Relaxed structures from a DFT study of one H2 molecule in amorphous HfSiO4

They can include metastable forms, forms that only their symmetry keeps from distorting, and reference structures, such as a clean host or a free molecule. Many lattices were held, and may come from another functional. Learned potentials proposed many of the starting structures, and made any amorphous part.

A cell of the film with one added H2 (2 H, 18 Hf, 72 O and 18 Si atoms), relaxed in r2SCAN+rVV10:
110
Lattice="11.572 0.3556 0.354 0.3579 11.0321 -0.2844 0.3497 -0.2862 11.2527" pbc="T T T"
Hf 0.669 9.719 -0.132
O 1.26 0.498 0.09
O 10.791 6.274 0.194
Si 7.267 7.18 0.234
Hf 3.461 0.745 0.312
O 8.243 11.197 0.255
O 5.365 1.247 0.364
O 10.299 9.407 0.394
O 4.051 9.941 0.628
Si 6.934 1.49 0.702
O 6.006 8.113 0.655
O 11.484 3.956 0.862
O 2.719 4.352 1.016
Si 9.476 10.652 1.128
O 10.445 0.626 1.509
Si 11.115 5.427 1.554
O 7.991 6.933 1.669
O 1.361 9.305 1.693
Hf 0.317 1.635 1.757
O 2.449 1.764 1.83
O 0.793 5.782 1.974
O 7.076 1.97 2.251
O 7.362 4.526 2.293
Si 2.261 5.195 2.292
O 9.874 5.379 2.544
O 8.9 10.226 2.558
Si 8.31 5.752 2.702
O 4.986 3.492 2.788
O 3.355 6.234 2.898
Si 6.583 3.319 3.021
H 6.078 8.642 2.955
Si 0.92 9.813 3.156
Hf 3.496 2.404 3.358
O 11.333 3.292 3.427
O 0.597 0.43 3.459
O 2.156 4.146 3.546
O 4.366 0.643 3.608
H 6.211 8.668 3.687
O 11.049 9.534 3.815
Si 9.529 10.044 4.046
O 8.142 6.028 4.289
Si 3.347 6.272 4.533
O 1.773 9.589 4.535
O 6.868 3.323 4.604
Hf 0.493 3.527 4.789
O 8.788 8.814 4.785
O 2.246 2.204 4.998
O 1.845 6.715 4.999
O 9.133 0.395 5.138
O 4.183 7.59 5.089
Si 4.611 0.386 5.182
O 6.327 10.631 5.307
O 4.115 5.151 5.478
O 3.683 10.712 5.561
O 4.764 1.99 5.742
O 10.858 5.398 5.766
Hf 1.313 0.49 5.883
Hf 8.759 5.437 6.017
Hf 2.667 8.626 6.145
O 11.376 2.327 6.168
O 6.814 7.852 6.315
Si 8.333 8.41 6.282
O 8.795 3.463 6.425
O 1.58 4.379 6.505
Hf 6.564 3.124 6.554
Hf 0.57 6.216 6.6
Hf 9.541 1.523 6.745
Hf 3.244 3.209 6.659
Hf 5.271 6.732 6.672
O 0.623 8.283 6.669
Si 7.079 10.865 6.732
O 7.358 1.31 6.933
O 6.805 5.265 6.927
O 9.262 7.21 6.876
O 11.338 11.115 6.93
O 8.277 9.836 7.079
O 1.947 10.209 7.288
O 2.317 1.64 7.447
O 4.362 8.697 7.448
O 2.492 6.882 7.47
O 4.875 3.626 7.696
O 5.969 10.832 7.897
Si 11.747 9.939 8.037
Si 4.958 9.753 8.536
O 4.793 6.249 8.559
O 9.312 1.615 8.73
O 7.303 3.321 8.675
O 10.549 9.036 8.742
O 11.45 6.112 8.827
Hf 1.678 0.741 9.192
O 0.447 2.244 9.188
Hf 6.042 4.791 9.236
O 3.846 10.666 9.322
Hf 2.819 6.563 9.403
O 12.171 10.652 9.544
Si 8.578 2.765 9.562
O 5.686 8.893 9.687
O 9.587 4.015 9.831
O 2.24 4.634 9.819
O 1.259 7.736 10.04
Hf 11.483 4.367 10.057
Hf 10.595 7.646 10.098
O 3.013 2.105 10.36
O 4.775 4.023 10.445
O 8.702 7.55 10.486
Si 3.258 3.659 10.715
O 7.064 5.621 10.666
O 3.903 7.307 10.858
O 7.932 2.308 10.973
Si 5.076 8.394 11.133

A cell of the film with one added H2 (2 H, 18 Hf, 72 O and 18 Si atoms), relaxed in r2SCAN+rVV10:
110
Lattice="11.572 0.3556 0.354 0.3579 11.0321 -0.2844 0.3497 -0.2862 11.2527" pbc="T T T"
Hf 0.694 9.726 -0.124
O 1.264 0.515 0.09
O 10.789 6.279 0.199
Si 7.263 7.205 0.24
O 8.269 11.179 0.224
Hf 3.465 0.759 0.307
O 5.377 1.225 0.344
O 10.333 9.41 0.411
O 4.029 9.951 0.613
Si 6.946 1.458 0.69
O 6.032 8.177 0.661
O 11.477 3.962 0.871
O 2.731 4.36 1.022
Si 9.491 10.653 1.124
H 5.34 5.435 1.272
O 10.453 0.635 1.516
Si 11.114 5.436 1.559
H 5.163 6.05 1.644
O 7.934 6.878 1.682
O 1.379 9.315 1.702
Hf 0.319 1.645 1.761
O 2.454 1.775 1.83
O 0.794 5.79 1.968
O 7.081 1.895 2.252
O 7.453 4.42 2.301
Si 2.254 5.199 2.294
O 8.897 10.231 2.548
O 9.89 5.418 2.568
Si 8.309 5.712 2.709
O 5.023 3.45 2.792
O 3.309 6.262 2.916
Si 6.618 3.25 3.027
Si 0.924 9.821 3.159
Hf 3.5 2.408 3.361
O 11.327 3.298 3.432
O 0.604 0.438 3.465
O 2.155 4.145 3.545
O 4.346 0.634 3.607
O 11.048 9.542 3.799
Si 9.528 10.045 4.035
O 8.11 5.99 4.292
Si 3.326 6.284 4.545
O 1.761 9.592 4.546
O 6.885 3.263 4.611
Hf 0.49 3.529 4.794
O 8.787 8.807 4.765
O 2.244 2.208 5.002
O 1.829 6.726 5.018
O 9.133 0.391 5.136
O 4.173 7.602 5.083
Si 4.602 0.382 5.181
O 6.323 10.623 5.285
O 4.106 5.16 5.475
O 3.677 10.711 5.568
O 4.757 1.985 5.742
O 10.852 5.394 5.772
Hf 1.31 0.493 5.886
Hf 8.754 5.431 6.023
O 11.371 2.328 6.169
Hf 2.656 8.629 6.157
O 6.819 7.841 6.298
Si 8.335 8.406 6.264
O 8.792 3.461 6.437
O 1.576 4.385 6.509
Hf 6.561 3.11 6.559
Hf 0.556 6.221 6.612
Hf 9.538 1.52 6.746
Hf 3.237 3.211 6.66
Hf 5.269 6.738 6.659
O 0.613 8.288 6.682
Si 7.075 10.856 6.713
O 7.357 1.3 6.928
O 6.799 5.257 6.929
O 9.268 7.212 6.865
O 11.335 11.119 6.937
O 8.273 9.829 7.062
O 1.942 10.215 7.295
O 2.313 1.643 7.449
O 4.359 8.697 7.447
O 2.481 6.888 7.479
O 4.87 3.623 7.693
O 5.963 10.833 7.875
Si 11.741 9.945 8.047
O 4.788 6.253 8.54
Si 4.954 9.761 8.528
O 9.311 1.611 8.731
O 7.297 3.31 8.681
O 11.441 6.115 8.837
O 10.543 9.046 8.756
Hf 1.676 0.748 9.195
O 0.449 2.252 9.193
Hf 6.046 4.802 9.212
O 3.847 10.679 9.315
Hf 2.834 6.568 9.408
Si 8.575 2.759 9.567
O 12.173 10.657 9.553
O 5.689 8.908 9.68
O 9.581 4.011 9.838
O 2.24 4.646 9.829
O 1.277 7.742 10.047
Hf 11.475 4.372 10.064
Hf 10.611 7.658 10.114
O 3.023 2.12 10.359
O 4.781 4.048 10.439
O 8.732 7.585 10.54
O 7.077 5.688 10.594
Si 3.266 3.673 10.717
O 3.933 7.305 10.857
O 7.935 2.3 10.981
Si 5.087 8.414 11.13

A cell of the film with one added H2 (2 H, 18 Hf, 72 O and 18 Si atoms), relaxed in r2SCAN+rVV10:
110
Lattice="11.572 0.3556 0.354 0.3579 11.0321 -0.2844 0.3497 -0.2862 11.2527" pbc="T T T"
Hf 0.668 9.701 -0.119
O 1.249 0.49 0.091
O 10.797 6.292 0.184
Hf 3.444 0.741 0.313
O 5.354 1.212 0.349
Si 7.252 7.187 0.254
O 8.258 11.196 0.26
O 10.29 9.363 0.39
O 4.023 9.938 0.635
Si 6.916 1.467 0.7
O 6.003 8.133 0.685
O 11.551 4 0.85
O 2.734 4.371 1.019
Si 9.478 10.609 1.127
H 9.431 2.811 1.329
O 10.483 0.532 1.511
Si 11.141 5.457 1.544
Hf 0.291 1.637 1.743
O 7.979 6.929 1.686
O 1.369 9.275 1.7
O 2.427 1.776 1.82
O 0.809 5.818 1.971
H 9.429 2.869 2.073
O 7.021 1.955 2.248
O 7.378 4.507 2.303
Si 2.272 5.216 2.292
O 9.89 5.384 2.526
O 8.887 10.209 2.558
Si 8.323 5.741 2.702
O 4.969 3.515 2.789
O 3.369 6.25 2.898
Si 6.562 3.314 3.02
Si 0.918 9.81 3.15
Hf 3.474 2.42 3.342
O 0.591 0.428 3.433
O 11.366 3.302 3.431
O 4.36 0.67 3.611
O 2.159 4.169 3.551
O 11.044 9.535 3.81
Si 9.524 10.038 4.045
O 8.162 6.013 4.289
Si 3.359 6.286 4.532
O 1.763 9.601 4.539
O 6.855 3.306 4.601
Hf 0.502 3.532 4.799
O 8.785 8.807 4.785
O 2.251 2.209 4.999
O 1.856 6.729 4.999
O 9.128 0.395 5.13
O 4.195 7.606 5.084
Si 4.61 0.396 5.183
O 6.326 10.632 5.294
O 4.124 5.165 5.48
O 3.682 10.715 5.557
O 4.769 1.986 5.768
O 10.867 5.403 5.771
Hf 1.314 0.493 5.888
Hf 8.767 5.438 6.025
Hf 2.672 8.633 6.145
O 11.375 2.324 6.164
O 6.809 7.857 6.321
Si 8.328 8.411 6.283
O 8.798 3.46 6.416
O 1.591 4.382 6.507
Hf 6.567 3.128 6.555
Hf 0.585 6.218 6.602
Hf 9.538 1.519 6.744
Hf 3.252 3.207 6.667
Hf 5.271 6.732 6.677
O 0.631 8.283 6.682
Si 7.073 10.865 6.724
O 7.355 1.311 6.937
O 6.81 5.268 6.919
O 9.256 7.213 6.883
O 11.334 11.113 6.932
O 8.277 9.842 7.071
O 1.948 10.218 7.287
O 2.316 1.644 7.452
O 2.505 6.878 7.467
O 4.358 8.697 7.459
O 4.881 3.636 7.7
O 5.968 10.825 7.892
Si 11.74 9.937 8.041
Si 4.957 9.753 8.544
O 4.803 6.253 8.568
O 9.316 1.624 8.73
O 7.322 3.344 8.675
O 10.534 9.038 8.736
O 11.441 6.102 8.816
Hf 1.671 0.736 9.195
O 0.438 2.238 9.192
Hf 6.04 4.792 9.249
O 3.843 10.671 9.323
Hf 2.824 6.569 9.406
O 12.171 10.64 9.547
Si 8.578 2.765 9.571
O 5.68 8.898 9.703
O 2.249 4.638 9.814
O 9.593 3.999 9.89
O 1.254 7.727 10.027
Hf 11.496 4.37 10.059
Hf 10.578 7.639 10.084
O 2.997 2.106 10.367
O 4.779 3.995 10.444
O 8.687 7.54 10.493
Si 3.256 3.658 10.72
O 7.037 5.626 10.695
O 3.907 7.3 10.869
O 7.903 2.287 10.964
Si 5.07 8.397 11.151

A cell of the film with one added H2 (2 H, 18 Hf, 72 O and 18 Si atoms), relaxed in r2SCAN+rVV10:
110
Lattice="11.572 0.3556 0.354 0.3579 11.0321 -0.2844 0.3497 -0.2862 11.2527" pbc="T T T"
Hf 0.671 9.721 -0.143
O 1.265 0.503 0.07
O 10.793 6.263 0.197
O 8.246 11.202 0.245
Hf 3.475 0.744 0.278
O 5.375 1.244 0.287
Si 7.266 7.185 0.25
O 10.303 9.406 0.393
O 4.056 9.95 0.62
Si 6.929 1.49 0.677
O 6.012 8.126 0.673
O 11.474 3.936 0.824
O 2.702 4.332 1.03
Si 9.481 10.658 1.115
O 10.451 0.629 1.483
Si 11.118 5.396 1.55
Hf 0.341 1.634 1.722
O 7.987 6.92 1.686
O 1.372 9.32 1.68
O 2.464 1.746 1.804
O 0.785 5.758 1.981
O 6.999 1.957 2.231
O 7.343 4.51 2.289
Si 2.268 5.206 2.298
O 9.863 5.32 2.525
O 8.901 10.247 2.551
Si 8.308 5.722 2.699
O 4.952 3.517 2.761
O 3.353 6.274 2.874
Si 6.541 3.313 3.009
Si 0.914 9.823 3.138
Hf 3.475 2.416 3.335
O 0.569 0.441 3.434
H 9.381 2.737 3.432
O 11.536 3.38 3.364
O 4.377 0.678 3.616
H 9.012 2.115 3.615
O 2.227 4.206 3.602
O 11.049 9.521 3.784
Si 9.53 10.018 4.033
O 8.154 5.99 4.289
Si 3.351 6.268 4.516
O 1.762 9.607 4.522
O 6.805 3.305 4.597
Hf 0.529 3.545 4.803
O 8.787 8.778 4.752
O 2.256 2.204 4.995
O 1.853 6.721 4.999
O 4.189 7.593 5.068
O 9.129 0.344 5.163
Si 4.612 0.389 5.185
O 6.327 10.616 5.285
O 4.132 5.164 5.477
O 3.68 10.704 5.547
O 4.769 1.969 5.79
O 10.863 5.391 5.775
Hf 1.311 0.493 5.877
Hf 8.762 5.429 6.027
O 11.363 2.327 6.124
Hf 2.672 8.627 6.124
O 6.822 7.832 6.293
Si 8.336 8.396 6.258
O 8.779 3.451 6.411
O 1.595 4.388 6.509
Hf 6.558 3.117 6.556
Hf 0.571 6.231 6.601
O 0.618 8.293 6.643
Hf 9.538 1.517 6.74
Hf 3.254 3.208 6.662
Hf 5.27 6.728 6.662
Si 7.082 10.852 6.71
O 7.359 1.3 6.921
O 6.808 5.258 6.934
O 9.273 7.21 6.868
O 11.347 11.129 6.935
O 8.281 9.822 7.051
O 1.95 10.204 7.279
O 2.316 1.636 7.434
O 4.37 8.69 7.433
O 2.484 6.897 7.472
O 4.872 3.635 7.706
O 5.979 10.816 7.88
Si 11.754 9.937 8.029
Si 4.964 9.744 8.524
O 4.793 6.251 8.553
O 9.311 1.618 8.722
O 7.291 3.311 8.682
O 10.564 9.025 8.74
O 11.452 6.117 8.824
Hf 1.677 0.743 9.179
O 0.444 2.245 9.158
Hf 6.041 4.797 9.24
O 3.849 10.664 9.3
Hf 2.827 6.566 9.403
O 12.175 10.652 9.536
Si 8.58 2.77 9.556
O 5.686 8.889 9.684
O 9.586 4.027 9.802
O 2.235 4.643 9.827
Hf 11.484 4.367 10.042
O 1.262 7.733 10.042
Hf 10.6 7.641 10.105
O 3.013 2.114 10.344
O 4.765 4.048 10.456
O 8.709 7.552 10.508
Si 3.252 3.665 10.72
O 7.059 5.633 10.67
O 3.909 7.31 10.86
O 7.96 2.319 10.981
Si 5.083 8.397 11.137

A cell of the film with one added H2 (2 H, 18 Hf, 72 O and 18 Si atoms), relaxed in r2SCAN+rVV10:
110
Lattice="11.572 0.3556 0.354 0.3579 11.0321 -0.2844 0.3497 -0.2862 11.2527" pbc="T T T"
Hf 0.669 9.714 -0.1
O 1.257 0.493 0.11
O 10.774 6.261 0.222
Hf 3.459 0.751 0.327
Si 7.249 7.193 0.285
O 5.362 1.257 0.415
O 10.291 9.414 0.421
O 8.258 11.257 0.363
O 4.024 9.945 0.639
O 5.997 8.142 0.696
Si 6.925 1.524 0.771
O 11.467 3.942 0.89
O 2.692 4.351 1.04
Si 9.485 10.654 1.184
O 10.464 0.61 1.563
Si 11.09 5.412 1.582
O 7.973 6.96 1.724
O 1.372 9.296 1.718
Hf 0.318 1.635 1.785
O 2.441 1.77 1.842
O 0.761 5.771 2.007
O 7.042 2.015 2.316
O 7.303 4.569 2.333
Si 2.233 5.188 2.32
O 9.84 5.355 2.56
O 8.897 10.204 2.597
Si 8.289 5.764 2.742
O 4.946 3.521 2.852
O 3.329 6.224 2.923
Si 6.544 3.361 3.078
Si 0.928 9.806 3.178
Hf 3.469 2.401 3.385
O 0.614 0.423 3.49
O 11.312 3.278 3.459
O 4.337 0.641 3.621
O 2.126 4.138 3.573
O 11.057 9.524 3.828
Si 9.535 10.012 4.075
O 8.141 6.023 4.332
Si 3.332 6.26 4.557
O 1.765 9.573 4.564
O 6.846 3.373 4.658
Hf 0.471 3.509 4.823
O 8.801 8.753 4.772
O 2.23 2.196 5.028
O 1.831 6.703 5.03
O 4.173 7.578 5.103
Si 4.592 0.378 5.192
O 9.131 0.358 5.175
O 6.316 10.617 5.275
O 4.097 5.141 5.508
O 3.671 10.703 5.582
O 4.752 1.977 5.768
O 10.841 5.377 5.804
Hf 1.302 0.474 5.909
Hf 8.743 5.407 6.056
O 11.356 2.304 6.196
Hf 2.651 8.605 6.168
O 6.791 7.837 6.317
Si 8.317 8.374 6.266
O 8.78 3.434 6.472
O 1.564 4.363 6.536
Hf 6.544 3.108 6.602
Hf 0.558 6.199 6.634
Hf 3.23 3.197 6.688
Hf 5.255 6.715 6.697
O 0.61 8.266 6.698
Si 7.062 10.837 6.705
Hf 9.522 1.494 6.782
O 7.335 1.288 6.945
O 9.234 7.187 6.902
O 6.794 5.255 6.979
O 8.278 9.823 7.012
O 11.329 11.101 6.968
O 1.939 10.191 7.314
O 2.303 1.626 7.471
O 2.476 6.86 7.5
O 4.336 8.67 7.471
O 4.855 3.619 7.731
O 5.949 10.786 7.865
Si 11.741 9.922 8.067
Si 4.937 9.737 8.545
O 4.782 6.242 8.591
O 7.275 3.3 8.716
O 9.279 1.587 8.77
O 10.541 9.022 8.772
O 11.432 6.103 8.859
Hf 1.667 0.731 9.217
O 0.434 2.233 9.213
Hf 6.036 4.795 9.277
H 8.373 10.181 9.283
O 3.849 10.677 9.332
Hf 2.813 6.554 9.435
Si 8.558 2.751 9.598
H 7.763 9.94 9.626
O 12.165 10.638 9.573
O 5.648 8.874 9.706
O 9.572 4.003 9.842
O 2.221 4.629 9.844
Hf 11.467 4.356 10.082
Hf 10.587 7.638 10.136
O 1.251 7.726 10.073
O 3.003 2.105 10.379
O 4.756 4.031 10.476
O 8.698 7.538 10.534
Si 3.241 3.658 10.741
O 7.038 5.633 10.718
O 3.894 7.289 10.901
O 7.92 2.33 11.025
Si 5.055 8.39 11.165

A cell of the film with one added H2 (2 H, 18 Hf, 72 O and 18 Si atoms), relaxed in r2SCAN+rVV10:
110
Lattice="11.2157 -0.1662 -0.1465 -0.1664 11.2739 -0.4924 -0.1392 -0.4889 11.7162" pbc="T T T"
O 2.563 9.416 -0.399
O -0.002 6.444 -0.13
O 6.975 9.042 -0.133
Si 8.049 10.328 -0.145
Si 9.197 3.061 -0.006
O 8.496 6.792 -0.028
Si 2.219 2.154 0.333
O 7.645 3.457 0.32
O 5.751 5.073 0.298
Hf 6.093 7.209 0.317
O 1.085 3.282 0.362
O 9.562 10.207 0.372
Hf 0.151 4.846 1.021
O 7.522 0.286 1.085
O 4.592 8.045 1.122
O 0.926 8.418 1.081
O 9.885 2.967 1.483
Hf 2.921 9.063 1.54
Si 8.705 6.793 1.579
Hf 10.757 9.459 1.71
Hf 5.754 0.668 1.842
O 3.801 10.913 1.819
O 2.588 1.851 1.911
O 5.723 2.573 1.958
O 7.168 6.424 2.037
O 9.747 5.626 2.136
O 1.565 5.707 2.074
O 9.322 8.121 2.209
O 1.357 10.693 2.197
Hf 6.308 4.385 2.318
Si 2.702 0.566 2.847
O 2.64 7.991 3.178
O 4.808 4.813 3.42
Si 1.816 6.641 3.361
Hf 9.823 2.539 3.521
O 10.442 9.955 3.63
O 6.079 0.288 3.773
O 7.728 4.033 3.752
Si 10.29 5.731 3.756
O 0.038 1.509 3.871
O 10.827 4.252 3.922
O 0.28 7.051 3.867
O 8.46 1.254 4.083
O 2.747 0.803 4.423
O 2.522 5.741 4.498
Si 4.064 5.353 4.741
O 9.298 6.497 4.725
Si 7.071 0.934 4.853
Hf 10.119 8.388 4.928
Hf 0.947 0.125 5.012
O 4.922 6.668 5.15
O 8.28 9.001 5.145
O 1.047 9.466 5.294
O 6.552 2.383 5.439
Si 7.48 3.706 5.355
O 5.639 9.146 5.745
O 9.03 3.354 5.856
O 4.016 4.258 5.925
Si 7.15 9.714 6.018
O 7.276 0.016 6.181
H 3.907 0.459 6.327
O 6.904 4.838 6.33
Si 4.913 7.814 6.259
O 0.907 1.025 6.717
O 0.695 6.792 6.674
O 3.422 7.972 6.877
O 10.436 8.671 6.923
H 4.197 0.245 6.987
Hf 1.453 8.656 7.028
O 0.05 4.183 7.226
Si 9.712 3.592 7.343
Si 3.614 4.227 7.485
O 5.765 7.301 7.59
O 7.492 9.398 7.601
Si 0.785 5.563 7.694
O 3.106 2.813 7.939
O 2.438 5.363 7.853
O 1.779 10.435 8.048
O 8.987 4.839 8.13
O 9.49 2.224 8.179
Hf 6.848 5.549 8.171
Hf 1.957 1.242 8.333
O 4.785 4.985 8.343
Hf 9.43 9.111 8.582
O 10.188 -0.313 8.946
Hf 3.741 6.88 9.009
O 8.059 7.126 8.962
O 1.983 8.133 9.001
O 0.215 5.907 9.169
Si 10.206 1.256 9.292
Hf 6.471 8.546 9.305
O 4.517 8.959 9.309
O 3.809 0.643 9.355
O 0.525 1.927 9.475
O 7.183 4.472 9.843
Hf 2.857 10.13 9.777
O 10.403 7.908 9.89
O 7.935 9.895 9.936
Hf 9.54 5.815 9.997
O 5.63 6.741 10.036
O 5.7 2.362 10.27
Si 4.467 1.387 10.641
O 2.805 6.277 10.576
O 9.349 1.359 10.705
Hf 1.099 7.346 10.749
Si 6.426 3.618 10.96
O 9.701 3.895 11.029
O 1.864 0.255 11.276
O 3.388 2.364 11.356
O 4.764 0.08 11.583

A cell of the film with one added H2 (2 H, 18 Hf, 72 O and 18 Si atoms), relaxed in r2SCAN+rVV10:
110
Lattice="11.2157 -0.1662 -0.1465 -0.1664 11.2739 -0.4924 -0.1392 -0.4889 11.7162" pbc="T T T"
O 2.549 9.438 -0.401
Si 8.046 10.337 -0.151
O -0.007 6.445 -0.131
O 6.969 9.055 -0.134
Si 9.174 3.067 0.006
O 8.496 6.808 -0.016
Si 2.196 2.15 0.32
O 7.626 3.478 0.341
O 5.736 5.096 0.312
Hf 6.094 7.224 0.327
O 1.062 3.277 0.371
O 9.549 10.216 0.395
O 7.508 0.312 1.044
Hf 0.142 4.849 1.025
O 4.59 8.062 1.12
O 0.914 8.427 1.079
O 9.872 2.959 1.487
Hf 2.913 9.07 1.537
Si 8.702 6.799 1.593
Hf 10.753 9.467 1.725
Hf 5.744 0.673 1.823
O 3.8 10.916 1.817
O 2.571 1.83 1.891
O 5.699 2.576 1.954
O 7.165 6.431 2.048
O 9.742 5.626 2.141
O 1.563 5.706 2.071
O 9.327 8.12 2.232
O 1.36 10.689 2.207
Hf 6.299 4.385 2.321
Si 2.701 0.566 2.854
O 2.641 7.989 3.17
O 4.799 4.801 3.427
Si 1.817 6.64 3.357
Hf 9.837 2.531 3.526
O 10.454 9.958 3.649
O 6.101 0.271 3.741
O 7.715 4.024 3.751
Si 10.295 5.724 3.757
O 0.053 1.505 3.889
O 10.842 4.247 3.91
O 0.281 7.05 3.865
O 8.475 1.242 4.069
O 2.76 0.805 4.429
O 2.518 5.743 4.499
Si 4.057 5.344 4.747
O 9.307 6.48 4.736
Si 7.085 0.91 4.831
Hf 10.127 8.376 4.925
Hf 0.969 0.127 5.037
O 8.278 8.961 5.126
O 4.924 6.655 5.153
O 1.076 9.462 5.29
O 6.562 2.351 5.434
Si 7.473 3.686 5.351
O 9.032 3.352 5.842
O 5.636 9.134 5.753
O 4.001 4.254 5.934
Si 7.159 9.683 6.004
O 7.293 -0.02 6.149
O 6.89 4.806 6.336
Si 4.912 7.799 6.264
O 0.92 1.02 6.747
O 0.692 6.791 6.675
O 3.424 7.953 6.884
O 10.446 8.684 6.914
Hf 1.46 8.653 7.027
O 0.039 4.183 7.228
Si 9.7 3.591 7.335
Si 3.598 4.215 7.493
O 5.769 7.284 7.592
O 7.514 9.36 7.584
Si 0.775 5.562 7.697
O 3.08 2.799 7.935
O 2.426 5.355 7.867
O 1.79 10.437 8.038
O 8.973 4.834 8.128
O 9.457 2.221 8.161
Hf 6.841 5.533 8.172
Hf 1.918 1.252 8.393
O 4.774 4.969 8.354
H 6.789 0.74 8.452
Hf 9.438 9.118 8.574
O 10.183 -0.3 8.952
Hf 3.736 6.872 9.019
O 8.054 7.11 8.97
O 1.986 8.135 9.003
H 7.068 0.564 9.12
O 0.199 5.912 9.168
O 3.808 0.656 9.331
Si 10.165 1.272 9.294
Hf 6.478 8.533 9.3
O 4.523 8.953 9.305
O 0.472 1.975 9.494
Hf 2.872 10.13 9.766
O 7.185 4.482 9.861
O 10.399 7.918 9.89
O 7.947 9.881 9.929
Hf 9.528 5.811 10.003
O 5.624 6.74 10.045
O 5.666 2.402 10.291
Si 4.447 1.403 10.627
O 2.793 6.285 10.587
O 9.296 1.37 10.7
Hf 1.086 7.359 10.749
Si 6.41 3.642 10.977
O 9.686 3.898 11.04
O 1.844 0.273 11.222
O 3.355 2.371 11.339
O 4.738 0.089 11.566

A cell of the film with one added H2 (2 H, 18 Hf, 72 O and 18 Si atoms), relaxed in r2SCAN+rVV10:
110
Lattice="11.2157 -0.1662 -0.1465 -0.1664 11.2739 -0.4924 -0.1392 -0.4889 11.7162" pbc="T T T"
O 2.529 9.44 -0.398
O 0.001 6.434 -0.134
O 6.96 9.031 -0.149
Si 8.033 10.318 -0.137
Si 9.185 3.062 0.011
O 8.5 6.796 -0.026
Si 2.222 2.147 0.313
O 7.638 3.473 0.345
O 5.73 5.068 0.292
Hf 6.086 7.198 0.317
O 1.093 3.278 0.378
O 9.541 10.197 0.399
Hf 0.152 4.841 1.025
O 7.494 0.271 1.094
O 4.56 8.015 1.094
O 0.912 8.406 1.085
O 9.883 2.953 1.492
Hf 2.905 9.045 1.533
Si 8.703 6.78 1.581
Hf 10.748 9.448 1.726
Hf 5.728 0.669 1.843
O 3.8 10.88 1.834
O 2.603 1.802 1.878
O 5.69 2.576 1.913
O 7.167 6.392 2.026
O 9.751 5.62 2.138
O 1.563 5.704 2.081
O 9.312 8.107 2.225
O 1.347 10.682 2.199
Hf 6.293 4.374 2.313
H 6.28 9.032 2.789
Si 2.7 0.542 2.853
H 7.021 9.009 2.88
O 2.639 7.986 3.183
O 4.798 4.796 3.425
Si 1.815 6.636 3.368
Hf 9.814 2.536 3.539
O 10.443 9.95 3.645
O 6.03 0.372 3.785
O 7.71 4.026 3.751
Si 10.289 5.729 3.76
O 0.026 1.507 3.909
O 10.825 4.249 3.926
O 0.278 7.05 3.872
O 8.439 1.261 4.097
O 2.746 0.795 4.425
O 2.518 5.736 4.506
Si 4.059 5.341 4.747
O 9.295 6.496 4.726
Si 7.046 0.96 4.871
Hf 10.121 8.384 4.942
Hf 0.956 0.127 5.039
O 4.92 6.658 5.148
O 8.285 9.006 5.166
O 1.051 9.461 5.3
Si 7.475 3.724 5.361
O 6.551 2.404 5.483
O 9.028 3.37 5.849
O 5.633 9.137 5.752
O 4.007 4.249 5.933
Si 7.141 9.715 6.027
O 7.247 0.012 6.178
O 6.907 4.863 6.33
Si 4.912 7.8 6.263
O 0.691 6.783 6.672
O 0.929 1.014 6.754
O 3.421 7.952 6.881
O 10.442 8.67 6.936
Hf 1.456 8.646 7.031
O 0.04 4.174 7.236
Si 9.699 3.589 7.343
Si 3.601 4.205 7.491
O 5.764 7.289 7.593
O 7.487 9.401 7.609
Si 0.777 5.555 7.695
O 3.086 2.79 7.939
O 2.428 5.346 7.863
O 1.79 10.429 8.039
O 8.979 4.834 8.137
O 9.449 2.215 8.164
Hf 6.84 5.541 8.183
Hf 1.923 1.244 8.404
O 4.776 4.963 8.35
Hf 9.43 9.119 8.589
O 10.186 -0.303 8.956
Hf 3.737 6.863 9.013
O 8.056 7.119 8.968
O 1.986 8.128 9.001
O 0.204 5.914 9.166
O 3.827 0.634 9.325
Si 10.166 1.269 9.296
Hf 6.474 8.534 9.31
O 4.516 8.936 9.317
O 0.47 1.979 9.491
Hf 2.871 10.118 9.766
O 7.183 4.46 9.852
O 10.398 7.916 9.898
O 7.936 9.891 9.945
Hf 9.536 5.807 10.001
O 5.631 6.72 10.034
O 5.716 2.341 10.28
Si 4.469 1.374 10.622
O 2.794 6.28 10.582
O 9.302 1.364 10.706
Hf 1.087 7.352 10.747
Si 6.419 3.611 10.968
O 9.697 3.89 11.04
O 1.85 0.281 11.2
O 3.385 2.359 11.325
O 4.734 0.063 11.574
